Relaxed surfaces of BaKNaO2 (P21/m)

Miller indices refer to the conventional cell with roughly a = 6.9 Å, b = 4.0 Å, c = 6.7 Å, beta = 90.5°. A slab's termination, or an adsorbate's site, needn't be the most stable one. Unless it was free, the lattice is the bulk crystal's, which may come from another functional.

A (001) slab (6 Ba, 6 K, 6 Na and 12 O atoms), relaxed in r2SCAN+rVV10:
30
Lattice="4.02 0 0 0 7.1238 0 0 0 33.7224" pbc="T T F"
K 3.015 6.492 7.753
Na 1.005 2.938 8.029
O 3.015 3.967 8.77
O 1.005 0.719 8.901
Ba 3.015 1.788 10.287
Ba 1.005 5.266 10.4
O 3.015 6.299 11.796
O 1.005 3.082 11.931
K 1.005 0.61 12.749
Na 3.015 4.062 12.741
Na 1.005 2.984 14.387
K 3.015 6.381 14.521
O 3.015 3.896 15.206
O 1.005 0.757 15.437
Ba 3.015 1.805 16.739
Ba 1.005 5.177 16.983
O 3.015 6.224 18.285
O 1.005 3.086 18.516
K 1.005 0.601 19.201
Na 3.015 3.998 19.335
Na 1.005 2.92 20.981
K 3.015 6.372 20.974
O 3.015 3.9 21.791
O 1.005 0.683 21.926
Ba 3.015 1.716 23.322
Ba 1.005 5.194 23.436
O 3.015 6.263 24.821
O 1.005 3.014 24.953
Na 3.015 4.044 25.694
K 1.005 0.49 25.969

A (001) slab (6 Ba, 6 K, 6 Na and 12 O atoms), relaxed in r2SCAN+rVV10:
30
Lattice="4.02 0 0 0 7.1238 0 0 0 35.1202" pbc="T T F"
Ba 1.005 4.96 8.093
O 3.015 6.033 9.079
K 1.005 0.8 9.731
O 1.005 3.289 9.673
Na 3.015 3.924 10.424
K 3.015 6.448 11.806
Na 1.005 2.942 11.984
O 1.005 0.749 12.779
O 3.015 3.934 12.773
Ba 3.015 1.741 14.215
Ba 1.005 5.194 14.381
O 3.015 6.274 15.731
O 1.005 3.058 15.916
K 1.005 0.592 16.694
Na 3.015 4.01 16.719
Na 1.005 2.936 18.401
K 3.015 6.354 18.427
O 3.015 3.889 19.204
O 1.005 0.672 19.389
Ba 3.015 1.752 20.739
Ba 1.005 5.205 20.905
O 1.005 3.012 22.347
O 3.015 6.198 22.341
Na 3.015 4.005 23.136
K 1.005 0.499 23.314
Na 1.005 3.022 24.697
O 3.015 3.657 25.447
K 3.015 6.146 25.39
O 1.005 0.914 26.041
Ba 3.015 1.987 27.027

A (101) slab (6 Ba, 6 K, 6 Na and 12 O atoms), relaxed in r2SCAN+rVV10:
30
Lattice="4.02 0 0 0 9.6272 0 0 0 28.3994" pbc="T T F"
Na 1.005 0.117 7.919
K 1.005 6.503 8.01
O 3.015 1.283 8.088
Ba 1.005 3.17 8.33
O 3.015 4.926 8.652
O 1.005 8.475 9.896
Ba 3.015 0.491 10.443
K 3.015 6.803 10.453
Na 3.015 3.88 10.797
O 1.005 2.61 10.851
Na 1.005 4.129 12.716
O 3.015 5.395 12.736
K 1.005 1.242 13.071
Ba 1.005 7.455 13.168
O 3.015 9.127 13.426
O 1.005 3.156 14.974
Ba 3.015 4.828 15.232
K 3.015 1.413 15.328
O 1.005 6.888 15.664
Na 3.015 8.154 15.683
O 3.015 0.046 17.549
Na 1.005 8.403 17.603
K 1.005 5.48 17.946
Ba 1.005 2.165 17.956
O 3.015 3.808 18.503
O 1.005 7.357 19.748
Ba 3.015 9.113 20.07
O 1.005 1.373 20.312
K 3.015 5.78 20.39
Na 3.015 2.539 20.48

A (201) slab (8 Ba, 8 K, 8 Na and 16 O atoms), relaxed in r2SCAN+rVV10:
40
Lattice="4.02 0 0 0 14.8154 0 0 0 27.2456" pbc="T T F"
K 1.005 13.759 7.751
Na 3.015 6.386 8.191
O 1.005 5.206 8.72
O 3.015 12.31 8.752
Ba 3.015 3.145 8.971
Ba 1.005 10.506 9.034
O 1.005 1.448 9.224
O 3.015 8.506 9.412
Na 1.005 7.316 9.831
K 3.015 14.69 9.938
Na 3.015 12.095 11.137
K 1.005 4.749 11.177
O 1.005 10.932 11.58
O 3.015 3.168 11.796
Ba 3.015 8.813 11.956
Ba 1.005 1.485 12.153
O 1.005 7.161 12.301
O 3.015 14.164 12.5
Na 1.005 13.036 12.908
K 3.015 5.656 13.136
K 1.005 10.41 14.11
Na 3.015 3.03 14.338
O 1.005 1.902 14.745
O 3.015 8.905 14.944
Ba 3.015 14.58 15.092
Ba 1.005 7.253 15.29
O 1.005 12.897 15.449
O 3.015 5.133 15.666
Na 1.005 3.97 16.108
K 3.015 11.316 16.068
K 1.005 1.375 17.308
Na 3.015 8.75 17.415
O 1.005 7.56 17.833
O 3.015 14.617 18.022
Ba 3.015 5.559 18.211
Ba 1.005 12.921 18.274
O 1.005 3.755 18.493
O 3.015 10.86 18.526
Na 1.005 9.679 19.054
K 3.015 2.307 19.495

A (11-1) slab (8 Ba, 8 K, 8 Na and 16 O atoms), relaxed in r2SCAN+rVV10:
40
Lattice="7.655 0 0 -2.078 7.9115 0 0 0 26.8893" pbc="T T F"
K 1.527 6.805 7.659
Na 2.583 3.018 8.116
O 1.862 0.796 8.494
O 0.816 4.435 8.742
Ba -0.35 1.943 8.847
Ba 5.966 5.733 8.914
O 4.587 3.68 9.2
O 3.893 7.253 9.272
K 4.146 1.16 9.706
Na 2.851 5.145 9.817
K 1.567 0.265 11.004
Na 0.486 4.38 11.018
O -0.348 2.116 11.409
O -1.273 5.785 11.662
Ba 5.058 3.512 11.887
Ba 3.921 7.338 11.922
O 2.548 5.082 12.162
O 3.813 0.806 12.364
K 1.951 2.636 12.807
Na 0.864 6.51 12.87
Na 6.035 5.866 14.02
K 7.026 1.828 14.082
O 5.164 3.659 14.525
O 4.351 7.294 14.728
Ba 3.919 0.953 15.002
Ba 2.978 5.038 14.967
O 0.517 6.591 15.227
O 1.669 2.348 15.48
Na 0.836 0.085 15.871
K -0.246 4.2 15.885
Na 4.048 7.231 17.072
K 4.831 3.305 17.183
O 3.006 5.123 17.618
O 4.39 0.784 17.689
Ba 1.672 2.522 18.042
Ba 0.933 6.643 17.976
O 0.506 0.03 18.148
O -0.541 3.669 18.395
Na 6.393 1.447 18.773
K 5.372 5.571 19.23

A (100) slab (4 Ba, 4 K, 4 Na and 8 O atoms), relaxed in r2SCAN+rVV10:
20
Lattice="4.02 0 0 0 6.5146 0 0 0 28.7024" pbc="T T F"
K 3.015 3.9 7.811
O 3.015 1.563 8.343
Ba 1.005 0.328 9.096
O 3.015 4.877 10.276
Na 3.015 2.514 10.427
Na 1.005 4.129 11.234
O 1.005 1.647 11.275
Ba 3.015 6.397 12.434
O 1.005 5.091 13.466
K 1.005 2.385 13.713
K 3.015 4.207 14.989
O 3.015 1.501 15.236
Ba 1.005 0.196 16.268
O 3.015 4.946 17.428
Na 3.015 2.463 17.469
Na 1.005 4.078 18.275
O 1.005 1.715 18.426
Ba 3.015 6.264 19.607
O 1.005 5.029 20.36
K 1.005 2.692 20.891

A (001) slab (8 Ba, 8 K, 8 Na and 16 O atoms), relaxed in r2SCAN+rVV10 with the first 12 atoms held:
40
Lattice="4.02 0 0 0 7.1238 0 0 0 40.2368" pbc="T T F"
Ba 3.015 1.796 16.75
Ba 1.005 5.185 16.973
O 3.015 6.225 18.302
O 1.005 3.076 18.489
K 1.005 0.589 19.218
Na 3.015 4.008 19.308
Na 1.005 2.938 20.929
K 3.015 6.358 21.018
O 3.015 3.87 21.748
O 1.005 0.722 21.935
Ba 3.015 1.761 23.264
Ba 1.005 5.15 23.487
K 3.015 6.489 7.753
Na 1.005 2.938 8.023
O 3.015 3.965 8.765
O 1.005 0.72 8.899
Ba 3.015 1.785 10.282
Ba 1.005 5.259 10.401
O 3.015 6.293 11.793
O 1.005 3.079 11.936
K 1.005 0.607 12.745
Na 3.015 4.056 12.747
Na 1.005 2.976 14.396
K 3.015 6.381 14.513
O 3.015 3.898 15.217
O 1.005 0.741 15.438
O 3.015 6.205 24.799
O 1.005 3.048 25.019
K 1.005 0.566 25.724
Na 3.015 3.97 25.84
Na 1.005 2.891 27.49
K 3.015 6.339 27.492
O 3.015 3.867 28.301
O 1.005 0.654 28.443
Ba 3.015 1.688 29.835
Ba 1.005 5.162 29.954
O 3.015 6.227 31.338
O 1.005 2.981 31.471
Na 3.015 4.009 32.213
K 1.005 0.458 32.484
